Relaxed structures: In0.5Ga0.5As/In0.125Ga0.875As0.75Sb0.25 on InP(001)

Each layer is strained to the substrate's lattice, and an alloy is one quasirandom cell.

Bulk In0.125Ga0.875As0.75Sb0.25, strained in its (001) plane (12 As, 14 Ga, 2 In and 4 Sb atoms), relaxed in r2SCAN+rVV10:
32
Lattice="8.3226 0 0 0 8.3226 0 0 0 11.5181" pbc="T T T"
Ga 8.281 0 0.695
Ga 8.307 4.162 0.67
Ga 4.175 4.183 0.839
In 4.183 8.305 0.905
As 2.034 4.237 2.099
As 6.287 4.149 2.178
As 1.92 8.246 2.19
As 6.389 0.016 2.266
In 2.058 2.103 3.648
Ga 6.293 2.081 3.631
Ga 1.948 6.22 3.566
Ga 6.36 6.239 3.55
Sb 4.169 6.25 5.007
As 8.3 6.238 5.039
As 4.279 2.064 5.093
As 8.224 2.081 5.117
Ga 8.225 4.173 6.388
Ga 4.284 4.086 6.501
Ga 8.301 8.314 6.456
Ga 4.185 0.066 6.562
As 2.034 0.02 7.887
As 6.29 0.003 7.911
Sb 2.035 4.145 7.871
As 6.313 4.159 7.902
Ga 6.361 2.085 9.289
Ga 6.352 6.24 9.267
Ga 1.967 6.326 9.329
Ga 1.951 2 9.36
Sb 4.17 2.139 10.748
Sb 4.183 6.187 10.714
As 8.301 2.062 10.819
As 8.294 6.261 10.792

A superlattice of the two layers (43 As, 32 Ga, 16 In and 5 Sb atoms), relaxed in r2SCAN:
96
Lattice="8.3226 0 0 0 8.3226 0 0 0 34.8265" pbc="T T T"
Ga 4.212 0.053 0.685
Ga 4.199 4.107 0.674
Ga 8.29 4.191 0.681
In 8.293 8.284 0.688
As 2.086 4.144 1.978
As 2.199 0.025 2.08
As 6.239 4.245 2.092
As 6.138 8.233 2.201
In 2.113 2.122 3.633
In 6.221 2.114 3.64
In 2.132 6.209 3.585
Ga 6.192 6.201 3.593
As 8.219 6.24 4.984
As 4.268 6.138 5.125
As 0.008 2.075 5.157
As 4.165 2.192 5.252
Ga 4.203 4.205 6.649
In 8.289 4.211 6.641
In 4.197 8.289 6.645
In 8.279 8.265 6.647
As 2.19 4.273 8.056
As 6.138 4.17 8.168
As 2.08 8.211 8.167
As 6.234 0.004 8.279
In 2.119 2.113 9.565
Ga 6.198 2.119 9.586
Ga 2.124 6.207 9.563
Ga 6.205 6.216 9.574
As 0.002 6.145 10.862
As 8.218 2.186 10.966
As 4.165 6.242 10.996
As 4.263 2.077 11.102
Ga 4.192 4.196 12.407
Ga 8.283 4.202 12.352
Ga 4.2 8.283 12.431
In 8.29 8.292 12.38
As 2.053 4.169 13.672
As 2.17 0.001 13.804
As 6.262 4.266 13.793
As 6.159 8.215 13.919
In 2.078 2.133 15.309
In 6.234 2.12 15.321
In 2.064 6.198 15.32
Ga 6.247 6.195 15.325
As 4.261 6.118 16.758
As 8.213 6.234 16.827
As 8.32 2.085 16.898
As 4.151 2.204 16.884
Ga 8.279 4.17 18.238
In 4.176 8.281 18.229
Ga 8.282 8.312 18.22
Ga 4.195 4.205 18.286
As 2.058 4.261 19.575
As 1.966 8.228 19.635
As 6.333 0.017 19.711
As 6.257 4.15 19.697
Ga 1.968 6.229 21.045
Ga 6.337 6.255 21.029
In 2.077 2.099 21.088
Ga 6.257 2.069 21.107
As 8.299 6.247 22.493
Sb 4.168 6.255 22.507
As 4.264 2.06 22.583
As 8.227 2.074 22.552
Ga 8.225 4.169 23.838
Ga 8.303 8.318 23.914
Ga 4.279 4.084 23.983
Ga 4.182 0.068 24.051
Sb 2.026 4.146 25.347
As 2.025 0.02 25.356
As 6.298 0.005 25.376
As 6.318 4.156 25.367
Ga 6.356 6.241 26.731
Ga 1.946 1.994 26.829
Ga 6.364 2.081 26.756
Ga 1.962 6.333 26.802
Sb 4.172 2.117 28.211
Sb 4.186 6.206 28.183
As 8.298 2.054 28.288
As 8.291 6.266 28.268
Ga 8.312 4.156 29.644
Ga 8.275 0.002 29.702
Ga 4.175 4.176 29.787
In 4.199 8.306 29.929
As 6.279 4.145 31.125
As 2.046 4.217 31.057
As 1.915 8.251 31.194
As 6.406 0.018 31.31
Ga 1.957 6.192 32.519
Ga 6.363 6.19 32.541
Ga 6.29 2.133 32.632
In 2.057 2.114 32.654
As 0.003 6.125 33.999
Sb 4.158 6.239 33.969
As 4.283 2.082 34.096
As 8.218 2.188 34.125
